Relaxed crystal structures

Ti3Rh2 (I4/mmm), relaxed in r2SCAN:
{"group": "I4/mmm", "cell": {"a": 3.089, "c": 15.789}, "sites": [["Ti", "2a", 0, 0, 0], ["Ti", "4e", 0, 0, 0.1967], ["Rh", "4e", 0, 0, 0.4048]]}

Ti5SiSb2H2 (I4/mcm), relaxed in r2SCAN:
{"group": "I4/mcm", "cell": {"a": 10.357, "c": 5.26}, "sites": [["Ti", "4b", 0, 0.5, 0.25], ["Ti", "16k", 0.0686, 0.2119, 0], ["Sb", "8h", 0.17, 0.67, 0], ["Si", "4a", 0, 0, 0.25], ["H", "8h", 0.3988, 0.8988, 0]]}

Ti5SiSb2 (Pnma), relaxed in r2SCAN:
{"group": "Pnma", "cell": {"a": 10.079, "b": 8.133, "c": 6.908}, "sites": [["Ti", "8d", 0.0525, 0.0559, 0.1822], ["Ti", "4c", 0.2241, 0.25, 0.8223], ["Ti", "4c", 0.2961, 0.25, 0.3497], ["Ti", "4c", 0.0036, 0.25, 0.5258], ["Sb", "8d", 0.3217, 0.01, 0.0647], ["Si", "4c", 0.4753, 0.25, 0.6006]]}

Ti5SiSb2 (Cmcm), relaxed in r2SCAN:
{"group": "Cmcm", "cell": {"a": 13.465, "b": 7.909, "c": 5.308}, "sites": [["Ti", "8e", 0.3435, 0, 0], ["Ti", "4c", 0, 0.2759, 0.25], ["Ti", "8g", 0.1117, 0.8632, 0.25], ["Si", "4c", 0, 0.6069, 0.25], ["Sb", "8g", 0.3065, 0.6872, 0.25]]}
